Relaxed structures from a DFT study of an O vacancy near the interface of amorphous HfO2 on amorphous InGaZnO4

They can include metastable forms and reference structures, such as a clean host or a free molecule. Learned potentials proposed many of the starting structures, and made any amorphous part.

A reaction's end (Ga20HHf40In20O159Zn20, charge +1), relaxed in r2SCAN:
260
Lattice="11 0 0 0 11 0 0 0 26.3517" pbc="T T T"
O 7.857 1.048 0.063
O 6.051 8.41 0.106
In 1.722 9.326 0.233
O 4.384 5.717 0.443
O 5.168 0.106 0.469
Ga 0.885 4.359 0.716
O 3.441 8.283 0.674
In 9.513 2.193 0.878
O 10.385 5.617 0.898
Zn 5.239 2.039 0.999
O 0.218 7.984 1.122
O 7.625 9.794 1.54
Zn 7.003 7.552 1.602
O 7.196 5.47 1.696
In 4.842 9.595 1.827
In 1.889 1.074 1.907
In 9.706 9.602 1.86
O 0.756 10.32 1.854
O 0.776 2.883 1.996
O 1.857 5.4 1.982
Zn 7.271 0.621 2.074
O 3.667 2.192 2.2
In 3.647 6.64 2.199
Ga 9.007 5.55 2.258
O 8.808 7.499 2.32
O 6.619 2.457 2.371
Ga 0.668 6.801 2.478
O 9.262 0.88 2.631
O 9.233 3.695 2.647
O 5.376 7.783 2.779
O 3.208 10.482 2.839
Zn 2.957 3.809 2.906
Zn 6.18 4.255 2.874
O 1.994 7.858 3.154
O 5.856 10.894 3.418
O 4.514 4.947 3.478
Ga 1.621 9.653 3.583
Zn 4.239 0.974 3.711
O 10.476 5.969 3.652
Zn 8.139 2.51 3.845
In 0.12 3.886 3.79
O 10.361 9.351 3.94
O 1.227 0.691 4.085
O 7.702 6.046 4.526
In 9.157 7.662 4.527
In 10.2 0.442 4.588
O 2.012 4.064 4.597
In 5.834 7.246 4.741
Ga 6.849 10.443 4.869
O 3.728 6.944 4.992
O 7.318 8.718 5.017
O 6.788 3.338 5.057
O 8.178 0.762 5.224
O 10.187 2.7 5.197
O 3.755 1.78 5.388
O 2.092 9.532 5.45
In 3.665 4.92 5.533
Ga 7.296 4.886 5.896
Zn 5.436 2.244 6.045
In 2.019 0.717 6.076
Ga 3.054 8.136 6.17
O 5.687 5.705 6.339
O 6.016 0.175 6.369
O 9.937 7.615 6.487
O 10.968 10.849 6.513
Zn 0.408 8.91 6.748
O 4.785 8.604 6.804
Ga 10.616 3.163 6.926
Ga 7.758 1.088 7.075
O 0.095 4.868 7.375
O 8.369 4.964 7.401
O 1.846 7.581 7.425
Ga 4.894 10.284 7.529
O 0.984 2.035 7.6
O 3.309 4.641 7.554
Ga 9.776 6.194 7.603
O 6.449 2.334 7.716
Zn 5.673 7.082 7.729
O 3.169 10.904 7.732
O 9.189 2.289 7.803
Zn 1.733 5.745 8.034
O 8.492 10.726 8.067
In 10.427 0.526 8.481
O 7.307 7.352 8.72
In 7.734 3.552 8.919
O 0.654 9.692 8.854
Zn 2.041 2.5 9.084
O 5.731 10.607 9.131
Ga 4.272 4.72 9.189
In 7.605 9.307 9.212
O 4.601 6.666 9.28
O 10.392 6.719 9.308
Ga 2.411 10.189 9.269
Zn 5.514 1.597 9.43
O 3.913 2.852 9.552
O 6.127 4.648 9.863
O 2.49 5.588 9.979
Ga 10.983 8.395 9.993
O 3.65 9.143 10.114
O 2.069 0.656 10.293
O 7.282 1.999 10.351
O 10.166 1.099 10.492
Ga 3.231 7.323 10.494
O 9.356 9.155 10.498
In 6.4 6.708 10.617
O 8.981 4.138 10.681
O 1.232 3.063 10.837
Ga 9.574 6.055 10.928
O 6.556 8.925 11.015
O 1.443 7.939 11.065
Ga 5.045 10.074 11.091
H 8.168 4.109 11.214
O 5.031 0.998 11.383
In 8.442 0.586 11.487
Ga 1.783 4.73 11.466
Zn 0.659 0.367 11.636
In 3.206 1.991 11.56
O 0.058 5.313 11.844
O 4.508 6.801 11.906
Zn 6.254 2.581 12.002
In 10.417 3.172 12.137
O 3.392 4.028 12.112
In 8.731 8.295 12.4
O 0.205 9.792 12.592
Ga 4.515 5.213 12.842
O 4.562 9.639 12.828
O 7.078 7.013 12.874
Ga 1.062 8.205 12.968
O 7.617 1.742 13.054
O 6.085 4.22 13.051
O 8.259 10.214 13.055
O 2.512 0.935 13.223
O 10.673 1.406 13.173
O 2.012 6.54 13.396
Zn 5.525 8.099 13.356
O 10.4 7.394 13.459
O 1.078 3.736 13.584
Zn 7.768 5.358 13.589
O 9.437 4.385 13.802
Zn 10.139 10.56 13.988
Hf 0.215 5.58 14.113
Zn 3.316 10.287 14.089
Hf 1.337 1.963 14.502
O 1.942 8.759 14.635
O 4.272 5.417 14.68
Hf 7.332 0.821 14.798
O 5.549 2.134 15.164
Hf 3.002 7.037 15.23
O 4.811 8.04 15.201
Hf 5.619 4.112 15.422
O 0.575 0.179 15.494
O 7.348 5.014 15.496
O 8.883 10.723 15.516
O 8.349 2.231 15.809
O 1.635 5.579 15.794
O 5.947 10.699 15.794
O 2.791 2.483 15.853
O 0.003 2.673 15.944
O 10.16 5.873 15.855
O 3.242 10.632 16.003
Hf 9.167 4.128 16.165
Hf 9.944 1.034 16.622
Hf 4.438 1.129 16.589
Hf 1.333 9.653 16.694
Hf 5.802 8.895 16.77
O 7.523 7.999 16.861
O 2.422 7.799 17.082
O 10.793 8.177 17.084
O 5.402 4.254 17.354
Hf 0.554 6.319 17.405
Hf 1.722 3.27 17.489
O 10.853 4.262 17.637
O 8.276 4.571 17.899
O 5.067 7.312 17.907
O 10.474 10.517 17.876
O 5.821 1.406 18.048
Hf 9.037 8.716 18.116
Hf 6.721 6.027 18.216
O 9.311 1.922 18.332
O 3.439 2.222 18.27
O 2.243 10.226 18.329
O 2.076 5.089 18.524
O 5.069 9.855 18.499
O 7.948 10.351 18.571
O 0.995 1.911 18.673
Hf 3.524 8.446 19.024
Hf 5.19 3.147 19.169
O 8.089 7.157 19.181
Hf 9.8 3.742 19.311
O 10.566 6.075 19.29
Hf 6.289 0.189 19.747
Hf 9.647 0.379 19.677
Hf 2.526 0.784 19.709
O 5.825 5.23 19.742
O 1.647 7.731 19.666
O 9.956 8.841 19.978
O 6.821 2.462 20.166
O 4.535 1.226 20.372
Hf 1.369 5.73 20.356
O 8.593 4.76 20.51
O 0.495 0.114 20.622
O 2.978 9.874 20.606
O 0.402 3.998 20.702
O 4.247 7.541 20.654
O 9.662 2.177 20.788
O 4.133 3.785 20.793
O 8.079 0.135 20.932
Hf 9.247 6.678 20.898
Hf 0.768 9.068 21.042
O 2.246 1.961 21.386
O 5.96 9.877 21.436
Hf 4.652 5.674 21.615
Hf 7.52 3.509 21.739
O 0.153 6.984 21.735
Hf 0.362 2.221 21.886
O 7.886 7.8 21.852
O 2.524 5.884 21.979
Hf 4.106 2.299 22.326
O 6.502 5.17 22.298
Hf 4.165 9.19 22.263
Hf 7.881 9.748 22.407
O 2.065 8.646 22.597
O 10.052 9.526 22.567
O 4.011 0.191 22.835
O 8.957 5.622 22.847
O 6.138 2.393 22.868
O 5.074 7.36 23.091
O 4.14 4.265 23.219
O 8.677 2.893 23.283
O 0.594 0.802 23.455
O 0.389 3.39 23.516
Hf 1.526 6.921 23.452
Hf 7.246 6.698 23.552
O 8.498 0.089 24.019
O 7.244 8.733 24.121
O 3.244 2.092 24.287
Hf 9.678 4.416 24.355
Hf 10.385 10.406 24.373
O 3.944 9.247 24.509
O 6.105 0.287 24.563
Hf 7.273 1.992 24.596
O 0.088 6.01 24.608
O 2.955 6.324 24.702
Hf 4.108 0.224 24.868
O 5.891 5.825 24.889
O 0.601 8.621 24.886
Hf 1.19 2.056 25.007
Hf 4.009 4.347 25.188
O 8.49 6.319 25.258
Hf 4.583 7.413 25.323
O 5.571 3.049 25.713
O 8.245 3.586 25.652
Hf 7.267 10.019 25.788
O 10.769 0.81 25.916
O 10.753 3.356 25.929
Hf 10.153 7.272 25.876
O 9.291 9.243 25.913
O 2.267 3.682 26.01
O 2.366 0.389 26.113
Zn 6.898 4.869 26.244

A reaction's end (Ga20HHf40In20O159Zn20, charge +1), relaxed in HSE06:
260
Lattice="11 0 0 0 11 0 0 0 26.3517" pbc="T T T"
O 7.892 1.069 0.056
O 6.055 8.425 0.103
In 1.713 9.328 0.247
O 4.367 5.733 0.424
O 5.178 0.102 0.477
Ga 0.866 4.337 0.716
O 3.431 8.292 0.658
In 9.557 2.141 0.898
O 10.392 5.613 0.875
Zn 5.219 2.038 1.003
O 0.19 7.979 1.125
O 7.666 9.795 1.51
Zn 6.964 7.484 1.575
O 7.184 5.423 1.669
In 4.838 9.576 1.809
In 1.881 1.045 1.915
In 9.7 9.536 1.866
O 0.737 10.302 1.86
O 0.758 2.846 1.988
O 1.841 5.377 1.977
Zn 7.263 0.604 2.057
O 3.639 2.16 2.209
Ga 8.999 5.514 2.206
In 3.623 6.62 2.175
O 8.767 7.448 2.309
O 6.593 2.427 2.379
Ga 0.643 6.772 2.466
O 9.232 3.676 2.623
O 9.238 0.9 2.669
O 5.34 7.753 2.763
O 3.202 10.451 2.82
Zn 2.946 3.793 2.898
Zn 6.175 4.23 2.883
O 1.978 7.834 3.115
O 5.852 10.847 3.394
O 4.497 4.918 3.468
O 10.454 5.931 3.629
Ga 1.636 9.625 3.567
Zn 4.236 0.938 3.707
Zn 8.141 2.463 3.826
In 0.092 3.852 3.785
O 10.268 9.297 3.928
O 1.207 0.609 4.098
O 7.635 5.985 4.533
In 9.079 7.602 4.503
In 10.174 0.373 4.585
O 1.981 4.017 4.582
In 5.769 7.167 4.717
Ga 6.825 10.374 4.851
O 3.669 6.857 4.969
O 7.245 8.637 4.991
O 6.783 3.259 5.051
O 8.164 0.653 5.25
O 10.193 2.637 5.183
O 3.73 1.698 5.401
O 2.045 9.446 5.43
In 3.607 4.856 5.544
Ga 7.236 4.812 5.89
In 1.999 0.628 6.081
Zn 5.424 2.163 6.054
Ga 2.984 8.041 6.141
O 5.962 0.095 6.333
O 5.613 5.607 6.308
O 9.884 7.51 6.45
O 10.938 10.752 6.496
Zn 0.352 8.806 6.723
O 4.716 8.5 6.752
Ga 10.609 3.04 6.927
Ga 7.711 0.983 7.084
O 0.049 4.756 7.385
O 8.303 4.902 7.401
O 1.779 7.455 7.381
Ga 9.749 6.084 7.545
Ga 4.844 10.174 7.475
O 0.965 1.917 7.611
O 3.247 4.537 7.565
O 6.448 2.257 7.717
Zn 5.531 6.976 7.702
O 3.107 10.754 7.716
O 9.168 2.179 7.779
Zn 1.697 5.634 8.057
O 8.424 10.606 8.087
In 10.361 0.391 8.429
O 7.164 7.279 8.691
O 0.556 9.545 8.84
In 7.771 3.484 8.922
O 5.716 10.438 9.044
Zn 1.988 2.299 9.16
O 4.46 6.47 9.241
In 7.527 9.199 9.246
Ga 2.329 10.025 9.245
Ga 4.139 4.574 9.255
O 10.3 6.619 9.288
Zn 5.46 1.429 9.433
O 3.894 2.726 9.552
O 6.095 4.562 10.04
Ga 10.886 8.291 10.02
O 3.571 8.925 10.01
O 2.372 5.42 10.117
O 2.074 0.472 10.306
O 7.114 2.026 10.302
O 10.006 0.859 10.409
In 6.234 6.658 10.516
Ga 3.112 7.158 10.545
O 9.236 8.892 10.578
O 8.937 3.995 10.658
Ga 9.621 5.699 10.757
O 1.308 2.789 10.939
O 6.415 8.755 11.007
O 1.351 7.914 11.091
Ga 4.882 9.865 11.057
O 4.984 0.69 11.267
H 8.324 6.476 11.296
In 8.231 0.724 11.38
Zn 0.562 0.563 11.548
In 3.329 1.85 11.562
Ga 1.691 4.432 11.632
Zn 6.799 3.42 11.71
O 10.966 5.213 11.907
O 4.503 6.732 11.874
O 3.466 3.915 12.165
In 9.889 3.244 12.476
In 8.82 8.652 12.624
O 0.057 9.86 12.562
O 4.293 9.437 12.769
O 7.959 2.199 12.909
Ga 4.468 5.212 12.885
Ga 1.036 8.308 12.969
O 7.918 10.524 12.997
O 10.819 1.561 13.174
O 6.205 4.56 13.172
O 2.626 1.004 13.321
O 7.303 7.452 13.293
O 1.999 6.683 13.44
O 10.381 7.448 13.406
Zn 5.6 8.248 13.399
O 1.15 3.917 13.591
Zn 7.795 5.767 13.902
O 9.387 4.6 14.012
Zn 3.34 10.333 14.134
Zn 10.412 10.796 14.053
Hf 0.242 5.709 14.163
Hf 1.464 2.139 14.478
Hf 7.424 0.984 14.634
O 4.243 5.494 14.713
O 1.872 8.877 14.677
O 5.66 2.262 15.084
Hf 3.02 7.156 15.231
O 4.815 8.161 15.235
Hf 5.648 4.231 15.427
O 8.991 10.904 15.355
O 0.708 0.33 15.529
O 8.44 2.359 15.739
O 7.324 5.219 15.744
O 6.108 10.839 15.725
O 1.661 5.701 15.815
O 2.897 2.619 15.854
O 0.099 2.785 15.928
O 10.205 5.998 15.936
O 3.388 10.708 16.048
Hf 9.217 4.244 16.242
Hf 4.547 1.248 16.544
Hf 10.011 1.158 16.595
Hf 1.355 9.732 16.719
O 7.574 8.141 16.827
Hf 5.852 9.031 16.756
O 2.468 7.885 17.094
O 10.854 8.257 17.12
O 5.368 4.25 17.348
Hf 1.786 3.335 17.505
Hf 0.625 6.406 17.457
O 10.904 4.323 17.657
O 10.498 10.592 17.805
O 5.149 7.391 17.883
O 5.866 1.456 18.046
O 8.325 4.583 17.98
Hf 9.066 8.765 18.107
Hf 6.753 6.064 18.169
O 9.355 1.974 18.307
O 3.482 2.255 18.266
O 2.279 10.263 18.347
O 2.12 5.141 18.546
O 5.125 9.906 18.51
O 7.992 10.408 18.565
O 1.044 1.962 18.659
Hf 3.577 8.495 19.018
O 8.136 7.186 19.145
Hf 5.225 3.185 19.176
Hf 9.854 3.765 19.328
O 10.602 6.115 19.315
O 1.681 7.758 19.649
Hf 9.689 0.399 19.653
Hf 2.574 0.827 19.698
O 5.866 5.251 19.701
Hf 6.332 0.237 19.755
O 9.995 8.944 19.956
O 6.853 2.487 20.179
O 4.572 1.267 20.372
Hf 1.393 5.765 20.378
O 8.651 4.771 20.541
O 0.544 0.147 20.606
O 4.276 7.567 20.642
O 3.024 9.904 20.6
O 0.447 4.026 20.723
O 9.732 2.181 20.754
O 4.175 3.821 20.8
O 8.124 0.162 20.924
Hf 9.264 6.69 20.896
Hf 0.808 9.104 21.022
O 2.284 1.985 21.387
O 5.998 9.915 21.433
Hf 4.668 5.71 21.614
Hf 7.524 3.554 21.742
O 0.173 7.025 21.727
O 7.915 7.822 21.844
Hf 0.399 2.229 21.885
O 2.549 5.929 21.988
Hf 4.132 2.325 22.334
O 6.513 5.213 22.288
Hf 4.196 9.223 22.257
Hf 7.914 9.768 22.39
O 2.088 8.683 22.585
O 10.077 9.548 22.565
O 4.047 0.22 22.842
O 8.961 5.645 22.849
O 6.165 2.429 22.885
O 5.088 7.387 23.082
O 8.718 2.897 23.234
O 4.149 4.283 23.217
O 0.612 0.813 23.454
O 0.408 3.389 23.525
Hf 1.539 6.967 23.452
Hf 7.259 6.727 23.557
O 8.516 0.114 24.011
O 7.26 8.763 24.104
O 3.257 2.105 24.298
Hf 9.692 4.422 24.333
Hf 10.404 10.412 24.369
O 3.972 9.267 24.493
O 6.123 0.316 24.583
Hf 7.327 1.989 24.568
O 0.101 6.023 24.584
O 2.959 6.348 24.692
Hf 4.126 0.236 24.875
O 5.898 5.862 24.886
O 0.628 8.631 24.888
Hf 1.2 2.06 25.007
Hf 3.989 4.364 25.181
O 8.505 6.355 25.244
Hf 4.586 7.431 25.311
O 8.227 3.615 25.567
O 5.55 3.093 25.748
Hf 7.289 10.028 25.781
O 10.797 0.8 25.917
O 10.729 3.336 25.93
Hf 10.163 7.275 25.852
O 9.31 9.245 25.88
O 2.249 3.692 26.003
O 2.377 0.377 26.121
Zn 6.838 4.807 26.227

A reaction's end (Ga20HHf40In20O159Zn20, charge +1), relaxed in HSE06:
260
Lattice="11 0 0 0 11 0 0 0 26.3517" pbc="T T T"
O 7.881 1.048 0.053
O 6.057 8.415 0.104
In 1.719 9.317 0.245
O 4.376 5.725 0.427
O 5.167 0.1 0.471
Ga 0.886 4.332 0.723
O 3.435 8.281 0.658
In 9.533 2.159 0.876
O 10.406 5.611 0.885
Zn 5.22 2.034 1.006
O 0.199 7.976 1.12
O 7.664 9.782 1.51
Zn 6.976 7.494 1.589
O 7.191 5.425 1.685
In 4.833 9.572 1.803
In 1.88 1.042 1.908
In 9.703 9.545 1.857
O 0.741 10.299 1.853
Zn 7.266 0.602 2.041
O 0.787 2.856 2.003
O 1.855 5.376 1.979
O 3.644 2.152 2.211
Ga 9.008 5.515 2.216
In 3.634 6.613 2.183
O 8.783 7.452 2.31
O 6.608 2.433 2.364
Ga 0.648 6.765 2.458
O 9.247 0.89 2.64
O 9.244 3.673 2.623
O 5.348 7.757 2.769
O 3.195 10.441 2.822
Zn 2.946 3.78 2.91
Zn 6.183 4.232 2.908
O 1.978 7.828 3.114
O 5.848 10.853 3.368
O 4.493 4.915 3.472
O 10.462 5.929 3.631
Ga 1.625 9.616 3.563
Zn 4.224 0.923 3.707
Zn 8.138 2.471 3.809
In 0.103 3.856 3.792
O 10.282 9.305 3.924
O 1.199 0.612 4.09
O 7.649 6.011 4.535
In 9.098 7.61 4.508
In 10.169 0.38 4.568
O 1.992 4.019 4.6
In 5.785 7.2 4.731
Ga 6.831 10.396 4.82
O 6.772 3.31 5.016
O 3.679 6.877 4.965
O 7.266 8.668 4.99
O 8.156 0.7 5.21
O 10.202 2.634 5.183
O 3.721 1.683 5.402
O 2.029 9.442 5.429
In 3.618 4.883 5.544
Ga 7.249 4.842 5.896
Zn 5.415 2.207 6.015
In 1.961 0.652 6.069
Ga 2.981 8.045 6.143
O 5.947 0.135 6.274
O 5.635 5.654 6.313
O 9.91 7.502 6.447
O 10.919 10.747 6.494
Zn 0.362 8.805 6.712
O 4.709 8.532 6.753
Ga 10.612 3.052 6.925
Ga 7.71 1.045 7.04
O 0.088 4.759 7.361
O 8.331 4.901 7.397
O 1.794 7.459 7.402
Ga 4.762 10.255 7.371
O 0.95 1.915 7.612
O 3.31 4.588 7.575
Ga 9.78 6.081 7.558
O 6.452 2.307 7.667
Zn 5.54 7.003 7.728
O 3.035 10.777 7.698
O 9.178 2.184 7.785
O 8.4 10.632 8.01
Zn 1.724 5.631 8.082
In 10.346 0.37 8.42
O 7.22 7.37 8.63
In 7.778 3.479 8.92
O 0.571 9.515 8.869
O 5.596 10.563 8.948
In 7.294 9.337 9.06
Zn 1.96 2.335 9.156
Ga 4.218 4.597 9.26
O 4.598 6.49 9.319
O 10.314 6.552 9.313
Ga 2.34 10.046 9.264
Zn 5.418 1.498 9.425
O 3.858 2.751 9.548
O 6.106 4.497 9.986
Ga 0.06 8.134 9.972
O 3.611 8.968 10.016
O 2.419 5.49 10.102
O 2.039 0.492 10.321
O 7.117 1.974 10.265
O 9.944 0.672 10.414
H 8.821 7.877 10.389
In 6.519 6.618 10.572
Ga 3.262 7.181 10.563
O 9.312 8.693 10.603
O 8.886 3.932 10.727
O 1.255 2.852 10.908
Ga 9.373 5.733 10.864
O 6.487 8.907 10.933
O 1.457 7.923 11.134
Ga 4.893 9.914 11.094
O 4.96 0.735 11.275
In 8.165 0.688 11.405
Zn 0.521 0.489 11.539
In 3.292 1.891 11.561
Ga 1.653 4.509 11.574
Zn 6.869 3.404 11.692
O 10.905 5.251 11.895
O 4.634 6.754 11.903
O 3.426 3.962 12.137
In 9.956 3.233 12.463
O 10.996 9.801 12.584
In 8.889 8.663 12.787
O 4.329 9.436 12.784
O 7.973 2.16 12.927
Ga 4.494 5.201 12.863
Ga 1.066 8.283 12.993
O 7.934 10.497 13.046
O 10.856 1.523 13.15
O 6.208 4.503 13.169
O 7.327 7.425 13.242
O 2.651 1.001 13.325
Zn 5.594 8.178 13.383
O 2.017 6.645 13.451
O 10.423 7.44 13.494
O 1.126 3.89 13.561
Zn 7.797 5.711 13.841
O 9.399 4.564 14.023
Zn 3.373 10.332 14.142
Zn 10.449 10.809 14.081
Hf 0.25 5.674 14.174
Hf 1.485 2.136 14.475
Hf 7.446 0.977 14.658
O 4.26 5.474 14.7
O 1.905 8.865 14.667
O 5.679 2.246 15.1
Hf 3.036 7.122 15.233
O 4.829 8.13 15.229
Hf 5.661 4.218 15.423
O 9.022 10.897 15.38
O 0.739 0.323 15.541
O 7.338 5.207 15.715
O 6.121 10.826 15.737
O 8.461 2.345 15.764
O 2.917 2.614 15.85
O 1.676 5.662 15.827
O 0.121 2.777 15.923
O 10.219 5.982 15.946
O 3.409 10.688 16.055
Hf 9.214 4.239 16.24
Hf 4.561 1.235 16.55
Hf 10.04 1.156 16.619
Hf 5.854 9.018 16.749
Hf 1.37 9.712 16.722
O 7.585 8.152 16.816
O 2.476 7.865 17.09
O 10.865 8.245 17.12
O 5.39 4.251 17.352
Hf 1.794 3.326 17.498
Hf 0.632 6.39 17.46
O 10.906 4.302 17.665
O 10.507 10.577 17.819
O 5.155 7.379 17.884
O 8.321 4.577 17.98
O 5.875 1.446 18.052
Hf 9.074 8.759 18.105
Hf 6.75 6.048 18.181
O 9.361 1.961 18.325
O 3.49 2.249 18.265
O 2.289 10.243 18.348
O 5.134 9.892 18.512
O 1.053 1.933 18.632
O 2.125 5.128 18.55
O 8.003 10.399 18.579
Hf 3.585 8.48 19.02
O 8.14 7.18 19.139
Hf 5.23 3.175 19.178
Hf 9.852 3.76 19.334
O 10.607 6.101 19.316
O 1.688 7.743 19.649
Hf 9.688 0.388 19.665
Hf 2.578 0.815 19.693
O 5.867 5.243 19.714
Hf 6.335 0.223 19.759
O 9.999 8.918 19.963
O 6.857 2.479 20.181
O 4.575 1.255 20.37
Hf 1.397 5.751 20.38
O 8.65 4.769 20.546
O 0.547 0.136 20.606
O 4.281 7.556 20.647
O 3.027 9.891 20.6
O 0.454 4.01 20.717
O 9.728 2.176 20.771
O 4.178 3.809 20.802
O 8.123 0.154 20.935
Hf 9.269 6.691 20.894
Hf 0.815 9.091 21.02
O 2.288 1.975 21.379
O 6 9.902 21.436
Hf 4.672 5.697 21.62
Hf 7.53 3.541 21.746
O 0.18 7.014 21.728
O 7.914 7.811 21.845
Hf 0.405 2.218 21.886
O 2.553 5.917 21.991
Hf 4.135 2.312 22.332
O 6.518 5.198 22.294
Hf 4.199 9.21 22.259
Hf 7.915 9.758 22.396
O 2.092 8.671 22.585
O 10.077 9.54 22.566
O 4.047 0.206 22.839
O 6.163 2.415 22.882
O 8.971 5.64 22.855
O 5.094 7.373 23.087
O 4.154 4.272 23.219
O 8.7 2.902 23.262
O 0.618 0.804 23.454
O 0.403 3.38 23.525
Hf 1.543 6.956 23.455
Hf 7.267 6.711 23.557
O 8.516 0.099 24.013
O 7.268 8.744 24.109
O 3.259 2.092 24.293
Hf 9.694 4.417 24.347
Hf 10.405 10.408 24.368
O 3.972 9.254 24.494
O 6.122 0.299 24.577
Hf 7.307 1.986 24.581
O 0.107 6.015 24.589
O 2.966 6.336 24.694
Hf 4.123 0.224 24.873
O 5.908 5.845 24.89
O 0.629 8.623 24.887
Hf 1.204 2.054 25.007
Hf 4.002 4.356 25.184
O 8.512 6.324 25.253
Hf 4.593 7.419 25.314
O 8.25 3.586 25.616
O 5.564 3.076 25.738
Hf 7.291 10.015 25.778
O 10.787 0.805 25.911
O 10.751 3.34 25.936
Hf 10.168 7.268 25.856
O 9.314 9.235 25.882
O 2.265 3.68 26.006
O 2.371 0.369 26.116
Zn 6.861 4.81 26.239
